Relaxed structures: HfLa on amorphous Al2O3

The learned potential PET-MAD made the oxide and the electrode by melting and quenching. DFT then relaxed the atoms toward forces of 0.1 eV/Å.

A periodic stack of oxide and electrode (Al58Hf21La20O87), relaxed in r2SCAN:
186
Lattice="10.5 0 0 0 10.5 0 0 0 26.7049" pbc="T T T"
Al 8.741 8.759 0.07
O 6.341 3.436 0.374
Al 2.934 6.002 0.358
O 9.127 4.468 0.473
Al 0.529 0.612 0.589
O 6.337 5.926 0.62
O 4.086 1.406 0.7
Al 5.84 1.781 0.666
O 3.627 4.249 0.668
Al 2.907 2.694 0.949
O 1.837 9.935 1.018
Al 3.661 10.163 0.971
O 1.21 6.011 1.187
Al 7.465 4.71 1.27
Al 5.731 7.563 1.267
Al 1.213 7.935 1.293
O 9.862 8.097 1.384
O 4.073 6.789 1.646
Al 10.222 5.253 1.728
O 5.024 9.385 1.802
O 10.352 1.291 2.068
O 6.238 1.268 2.286
O 8.731 5.94 2.507
O 8.243 9.729 2.499
O 2.388 2.552 2.611
O 6.731 7.67 2.716
Al 8.571 7.84 2.749
O 7.297 3.927 2.826
Al 6.455 10.006 2.8
O 0.28 4.229 3.016
O 1.998 7.954 2.954
Al 0.667 2.522 3.149
Al 3.421 6.812 3.316
Al 9.325 0.463 3.381
Al 6.578 2.504 3.598
Al 3.168 3.514 3.924
O 2.797 5.248 3.901
O 7.896 1.364 4.097
Al 8.056 4.929 4.146
O 4.764 2.713 4.182
O 10.404 9.71 4.332
O 10.307 1.705 4.448
O 8.548 7.694 4.474
Al 1.226 8.515 4.458
O 6.274 9.515 4.49
O 4.525 7.454 4.598
Al 6.493 7.63 4.582
Al 0.864 5.071 4.78
O 1.695 3.256 4.965
O 6.765 5.87 4.991
O 9.522 4.84 5.137
O 0.865 6.909 5.136
O 7.181 3.427 5.266
O 2.497 9.302 5.466
Al 7.983 1.894 5.837
Al 0.504 2.341 5.922
Al 4.871 2.291 5.947
Al 3.824 8.21 6.068
Al 10.089 10.184 6.072
Al 8.869 7.618 6.167
Al 6.628 9.925 6.182
O 8.442 0.193 6.362
O 6.255 1.248 6.367
Al 6.49 4.763 6.474
O 7.219 8.194 6.506
O 3.502 1.455 6.561
O 4.89 3.922 6.594
O 0.852 0.783 6.679
O 9.452 2.726 6.743
O 0.963 4.919 6.719
Al 2.514 0.029 6.843
O 10.226 8.637 6.822
Al 9.497 4.635 7.023
Al 0.909 6.78 7.048
O 4.992 9.266 6.958
O 2.832 7.101 7.06
O 9.484 6.426 7.296
La 3.213 4.784 7.932
La 6.235 7.649 8.73
La 4.918 0.62 8.833
La 8.989 2.005 9.224
La 9.693 8.13 9.418
La 2.771 8.193 9.421
La 1.69 1.449 9.471
La 7.129 4.917 9.896
Hf 0.981 5.276 10.753
La 4.473 2.998 11.366
La 6.135 8.401 11.687
Hf 3.801 5.909 11.786
Hf 0.11 10.461 11.78
La 7.049 1.181 11.941
Hf 3.164 10.467 12.06
Hf 9.203 3.846 12.216
Hf 1.512 7.805 12.428
Hf 1.491 2.496 12.631
Hf 9.309 6.636 12.603
Hf 6.472 5.03 13.468
Hf 1.382 5.236 13.678
Hf 8.677 9.395 13.703
Hf 9.448 1.69 14.107
Hf 3.935 1.588 14.394
Hf 1.31 0.037 14.481
La 4.158 7.54 14.486
Hf 4.068 4.318 15.155
Hf 9.035 4.792 15.173
Hf 0.216 7.656 15.208
Hf 6.77 2.589 15.265
Hf 7.747 7.592 15.689
La 6.067 10.126 15.691
La 1.155 2.784 16.162
Hf 9.428 10.205 16.429
Hf 6.406 5.14 16.558
La 2.566 9.405 17.312
La 4.604 2.152 17.781
La 2.455 5.75 18.046
La 9.148 6.724 18.092
La 8.684 2.927 18.248
O 3.327 7.826 19.134
Al 0.131 0.441 19.155
Al 5.937 4.55 19.434
La 7.206 9.93 19.395
O 1.681 10.018 19.41
O 0.086 2.149 19.843
O 6.516 7.619 19.943
O 5.725 2.86 20.063
Al 4.763 7.357 20.098
O 9.506 9.857 20.112
O 2.077 5.046 20.197
O 4.643 5.551 20.289
Al 0.521 5.962 20.518
Al 2.492 8.912 20.543
O 9.356 7.004 20.955
Al 0.615 2.89 21.344
Al 3.394 4.546 21.299
Al 7.547 7.026 21.28
O 1.531 7.505 21.275
O 4.264 8.647 21.265
Al 9.569 8.724 21.405
O 6.823 0.644 21.462
Al 5.847 2.204 21.743
O 2.349 2.988 21.69
O 0.098 4.618 21.862
O 7.833 8.662 21.99
O 2.339 10.061 22.042
O 6.9 5.784 22.206
O 4.647 3.603 22.401
O 10.313 1.72 22.547
O 4.525 1.044 22.563
O 7.341 2.938 22.706
Al 4.062 9.719 22.697
O 3.194 5.64 22.771
Al 2.281 7.122 22.843
O 10.318 9.335 22.83
Al 7.049 10.001 22.782
Al 3.357 2.3 22.989
Al 1.055 0.139 23.136
Al 8.703 1.924 23.218
Al 7.156 4.608 23.402
Al 10.441 5.212 23.505
O 0.727 6.796 23.747
O 3.253 8.308 23.73
O 5.687 9.512 23.796
O 8.13 0.356 23.882
O 1.994 1.427 23.912
Al 4.196 4.815 24.014
O 8.781 4.945 24.163
Al 10.476 8.36 24.308
O 3.291 3.362 24.535
O 5.887 4.602 24.633
O 0.54 4.078 24.819
O 1.187 9.589 24.817
O 8.872 2.389 25.046
Al 1.718 2.759 25.01
O 9.187 7.999 25.319
Al 2.689 8.791 25.314
Al 9.388 3.976 25.53
Al 8.241 0.856 25.586
O 3.968 5.826 25.567
Al 5.824 9.592 25.58
O 4.1 9.588 26.025
O 6.552 0.701 26.121
Al 5.283 4.788 26.378
O 2.213 7.641 26.52
O 9.428 10.492 26.562
O 1.476 2.106 26.663
O 6.848 8.578 26.692

A periodic stack of oxide and electrode (Al58Hf21La20O87), relaxed in r2SCAN:
186
Lattice="10.5 0 0 0 10.5 0 0 0 27.2125" pbc="T T T"
O 4.733 2.383 0.088
O 10.348 7.364 0.083
O 4.103 5.257 0.224
Al 5.888 8.518 0.301
O 5.861 10.215 0.252
O 6.967 4.146 0.383
O 0.587 1.613 0.581
Al 0.831 3.367 0.679
Al 5.292 4.015 0.657
O 7.605 8.038 0.661
Al 5.759 1.197 1.047
Al 2.559 5.292 1.128
O 0.526 9.592 1.152
O 4.602 7.885 1.25
Al 8.101 3.413 1.448
O 7.483 1.671 1.535
O 9.866 3.925 1.529
O 2.343 3.609 1.725
Al 0.381 7.902 1.852
O 1.712 6.603 1.96
Al 0.79 0.579 2.083
Al 7.772 7.638 2.391
O 4.771 1.296 2.545
O 5.048 3.952 2.463
O 9.361 6.887 2.46
Al 8.154 0.521 2.747
Al 3.561 2.706 2.72
O 2.344 0.839 2.813
Al 9.63 5.159 2.897
O 6.358 6.657 2.909
Al 4.745 7.503 2.911
O 7.975 4.402 2.977
O 9.873 0.855 3.091
O 7.75 9.277 3.146
Al 3.805 0.056 3.418
Al 6.31 4.9 3.397
O 3.67 6.336 3.715
O 0.876 8.255 3.703
Al 1.816 6.676 3.793
O 4.525 8.996 3.808
O 0.467 5.378 4.062
O 7.715 1.31 4.242
O 3.045 2.993 4.396
Al 9.421 1.183 4.955
Al 7.832 9.08 5.005
O 4.022 0.423 5.14
O 6.349 4.89 5.134
O 0.029 2.504 5.293
O 7.737 7.421 5.345
O 9.397 9.884 5.283
Al 0.354 8.84 5.397
Al 1.61 3.223 5.501
Al 3.776 6.235 5.569
O 2.065 6.616 5.583
Al 3.929 2.057 5.689
Al 6.91 1.299 5.817
Al 4.774 9.383 5.786
O 6.528 10.01 5.804
Al 0.314 5.862 5.907
O 5.603 2.459 6.024
Al 7.621 5.844 6.021
O 9.153 4.975 6.078
O 4.714 7.6 6.112
O 1.472 9.881 6.282
O 3.941 4.706 6.387
O 10.457 7.499 6.47
O 8.464 1.754 6.552
O 2.471 2.134 6.673
O 1.041 4.412 6.691
Al 5.598 4.229 6.758
Al 9.651 3.339 6.871
Al 1.467 0.769 7.476
O 6.685 5.545 7.515
O 4.444 9.636 7.585
La 2.051 8.316 8.114
La 5.884 7.718 8.336
La 2.747 3.879 8.648
Hf 4.315 0.485 9.146
La 8.936 1.341 9.247
La 9.933 4.948 9.84
La 6.129 3.92 9.883
Hf 1.503 0.596 10.205
Hf 3.968 6.356 10.893
La 9.36 8.901 11.107
Hf 3.729 9.358 11.482
Hf 6.243 0.718 11.672
Hf 3.519 1.926 11.721
Hf 1.395 7.498 11.787
Hf 0.17 2.666 12.186
La 6.735 7.297 12.221
Hf 7.852 3.448 12.416
Hf 2.058 4.708 12.35
Hf 9.675 5.639 12.986
Hf 1.282 10.32 13.112
Hf 4.755 4.311 13.22
Hf 8.755 0.695 13.379
Hf 3.732 7.09 13.712
Hf 10.075 8.173 14.397
La 4.333 0.226 14.513
Hf 6.466 2.264 14.591
Hf 6.98 5.216 14.73
Hf 9.401 3.398 14.958
La 2.313 2.678 15.132
Hf 1.426 5.814 15.288
Hf 2.239 8.745 15.641
La 7.026 9.079 15.586
La 10.466 0.264 16.136
La 4.881 3.808 17.18
La 4.439 7.14 17.246
La 8.22 5.801 17.434
La 4.556 0.362 17.609
La 8.013 2.05 17.676
La 0.22 7.657 17.954
La 0.547 4.001 18.386
La 7.633 8.786 18.6
O 8.889 2.942 19.949
O 3.939 7.678 19.875
Al 7.391 3.988 20.028
O 5.476 10.318 20.031
O 2.021 5.088 20.254
O 1.199 7.758 20.251
Al 2.622 6.714 20.537
Al 4.29 9.191 20.712
O 0.894 2.451 20.757
O 6.151 2.728 20.804
O 2.713 10.189 20.767
Al 8.95 6.533 20.878
O 10.435 0.045 20.997
O 8.467 8.283 21.037
Al 1.181 9.294 21.01
Al 6.361 0.969 21.051
Al 9.666 1.858 21.135
O 8.081 0.707 21.181
O 3.28 2.62 21.15
O 7.658 5.309 21.34
Al 2.157 1.264 21.358
Al 1.904 3.801 21.373
Al 4.751 3.338 21.716
O 4.875 5.053 21.728
Al 8.945 9.78 21.749
O 2.658 6.815 22.376
O 4.714 8.788 22.366
O 9.921 6.407 22.504
Al 6.398 5.226 22.576
O 5.717 0.813 22.675
O 0.98 8.866 22.727
O 9.78 2.442 22.873
O 1.654 0.988 23.04
Al 1.006 7.132 22.988
O 1.766 3.89 23.144
Al 4.171 7.253 23.302
O 6.91 3.674 23.401
O 4.497 3.132 23.501
O 6.002 6.706 23.482
O 9.255 10.02 23.478
Al 5.093 9.954 23.791
Al 0.534 10.229 23.873
Al 5.901 2.083 23.983
Al 0.962 2.394 23.987
Al 8.497 3.055 23.954
Al 3.209 4.076 24.241
Al 9.502 5.972 24.238
O 6.736 9.372 24.466
O 3.757 5.757 24.628
O 0.664 6.529 24.645
O 3.9 8.691 24.595
O 7.586 1.637 24.665
O 9.308 4.356 24.748
Al 6.781 7.621 24.735
Al 8.166 10.464 24.824
O 4.807 0.91 24.92
O 0.213 1.188 25.087
O 8.454 7.202 25.151
O 2.52 2.806 25.323
O 1.005 9.309 25.348
Al 2.683 9.082 25.824
Al 3.616 1.553 26.05
O 5.695 7.384 26.116
Al 4.148 6.532 26.198
Al 1.059 6.546 26.34
O 9.069 9.891 26.262
O 2.615 7.408 26.524
Al 0.501 0.159 26.585
O 2.659 0.176 26.596
Al 8.932 8.17 26.663
O 1.335 4.932 27.05

A periodic stack of oxide and electrode (Al58Hf21La20O87), relaxed in r2SCAN:
186
Lattice="10.5 0 0 0 10.5 0 0 0 26.9848" pbc="T T T"
Al 3.667 1.274 0.091
O 5.544 7.515 0.308
Al 9.699 9.78 0.441
O 4.87 10.341 0.418
Al 9.236 5.492 0.52
O 1.095 9.745 0.502
Al 2.138 5.731 0.639
Al 4.079 8.655 0.641
Al 6.016 3.255 0.653
O 8.621 3.748 0.736
O 9.705 0.964 0.947
O 6.93 1.752 0.859
Al 6.566 10.498 0.871
O 0.414 5.332 1.037
O 8.132 6.631 1.24
O 2.711 7.309 1.201
Al 1.16 0.952 1.33
Al 6.395 6.413 1.478
O 5.627 4.784 1.627
Al 8.591 2.149 1.66
O 9.606 8.708 1.824
O 3.13 1.303 1.91
O 2.567 4.657 2.069
O 0.599 2.489 2.333
Al 0.855 4.217 2.448
O 6.873 9.577 2.417
O 4.091 8.944 2.488
Al 8.112 8.129 2.631
Al 4.185 4.77 2.733
Al 3.006 7.621 2.903
O 0.91 0.025 3.045
O 6.695 7.072 3.112
O 7.899 2.111 3.232
Al 0.195 8.929 3.224
Al 3.785 1.813 3.447
O 4.159 6.387 3.431
Al 5.415 9.577 3.499
O 4.545 3.446 3.823
O 5.239 0.822 3.919
Al 0.77 1.58 3.889
O 0.127 4.639 3.914
O 1.545 7.848 3.868
O 9.202 8.323 4.115
Al 6.918 1.495 4.495
O 2.344 2.244 4.453
Al 5.585 6.837 4.476
O 5.37 8.531 4.923
O 10.069 1.485 5.026
O 7.527 0.177 5.524
Al 5.238 3.883 5.534
O 2.359 5.481 5.503
O 5.783 5.487 5.463
Al 2.408 3.691 5.571
Al 10.308 4.801 5.587
Al 1.657 7.076 5.598
O 6.593 2.754 5.762
Al 9.287 7.96 5.825
O 10.451 6.606 5.989
Al 9.167 0.553 6.089
O 3.86 3.454 6.532
O 0.886 3.594 6.485
O 8.847 4.508 6.457
O 9.912 9.474 6.548
O 7.904 7.553 6.742
O 2.029 8.35 6.716
Al 7.807 3.236 7.018
La 6.331 9.067 7.134
O 8.925 1.842 7.369
O 0.939 0.781 7.688
Al 0.93 9.393 7.663
Al 0.182 2.478 7.793
O 7.01 4.035 8.381
La 2.648 4.649 8.512
La 8.859 6.01 8.455
Al 5.881 5.402 9.104
La 4.986 2.409 9.491
La 3.602 8.161 9.502
La 8.772 10.482 9.453
Hf 1.732 0.859 9.636
Hf 0.22 3.527 10.533
Hf 0.599 8.672 10.733
Hf 7.036 7.474 10.786
Hf 5.716 10.167 10.813
La 7.813 3.328 11.003
Hf 1.911 5.811 11.268
Hf 4.873 4.985 11.721
Hf 0.115 1.002 12.005
Hf 2.66 2.838 12.053
Hf 3.018 10.33 12.186
Hf 9.788 6.347 12.354
Hf 4.857 7.973 12.682
Hf 5.407 2.102 12.926
La 8.333 9.321 12.949
Hf 1.999 7.828 13.358
Hf 0.227 3.701 13.562
La 7.124 5.579 13.764
Hf 3.032 4.985 14.141
La 0.603 10.362 15.058
Hf 2.534 2.427 15.157
La 4.515 10.254 15.211
La 7.636 1.029 15.305
Hf 4.548 6.776 15.701
Hf 5.305 3.577 15.758
La 0.576 6.557 15.82
La 7.754 7.856 16.006
La 8.607 4.105 16.246
Hf 3.171 4.532 17.47
O 9.623 6.197 17.801
La 0.18 1.446 17.907
La 3.561 1.288 18.137
Hf 5.927 5.751 18.194
Al 0.368 4.76 18.343
La 2.819 7.895 18.279
La 6.155 9.2 18.252
La 6.958 2.069 18.616
Al 9.827 6.978 19.368
O 0.624 8.157 19.53
O 2.923 3.385 19.663
O 0.125 5.47 20.032
O 0.391 2.132 20.136
O 6.821 5.866 20.103
Al 4.248 4.501 20.195
O 8.565 0.497 20.33
O 8.565 7.836 20.293
O 2.591 0.687 20.398
O 8.093 3.273 20.596
Al 9.306 2.027 20.855
Al 2.072 2.332 20.873
Al 3.89 10.103 20.869
O 2.879 8.527 20.999
Al 8.776 9.453 21.089
Al 1.406 5.336 21.24
O 3.207 5.657 21.203
Al 1.111 8.432 21.174
Al 7.128 4.541 21.274
Al 7.136 7.169 21.353
O 5.479 3.891 21.512
O 5.407 7.502 21.944
O 1.237 3.743 22.033
Al 3.641 7.219 22.007
O 10.379 9.459 21.975
O 1.118 6.893 22.085
O 7.423 8.912 22.127
O 3.348 2.444 22.224
O 7.665 5.825 22.53
O 9.487 2.006 22.597
O 4.382 10.074 22.647
Al 5.047 2.676 22.81
Al 5.814 9.055 22.786
O 6.526 1.842 23.256
Al 2.59 3.613 23.403
Al 10.336 3.29 23.519
O 10.038 5.039 23.621
Al 8.155 1.504 23.704
O 3.285 7.828 23.655
O 2.264 5.331 23.832
Al 0.741 6.382 23.808
O 9.815 7.573 23.767
Al 10.197 9.35 23.779
Al 8.641 6.224 24.071
O 8.639 10.288 24.12
O 4.243 3.516 24.193
O 1.319 2.587 24.261
Al 3.821 9.515 24.427
O 1.221 10.002 24.531
O 5.582 8.96 24.589
O 8.882 2.715 24.818
Al 3.101 6.503 24.947
O 4.903 6.074 24.97
O 7.532 7.433 24.979
Al 1.847 1.135 25.092
O 3.542 0.653 25.169
O 1.367 7.052 25.43
Al 8.197 9.026 25.352
Al 5.851 7.415 25.473
Al 4.621 4.33 25.686
O 8.847 5.403 25.778
Al 8.163 3.794 25.938
O 9.91 8.902 25.87
O 3.244 8.651 26.025
Al 1.346 8.771 26.015
O 6.439 4.06 26.102
O 3.145 5.217 26.338
O 1.864 1.595 26.782
O 7.799 9.755 26.875
O 4.457 2.868 26.973
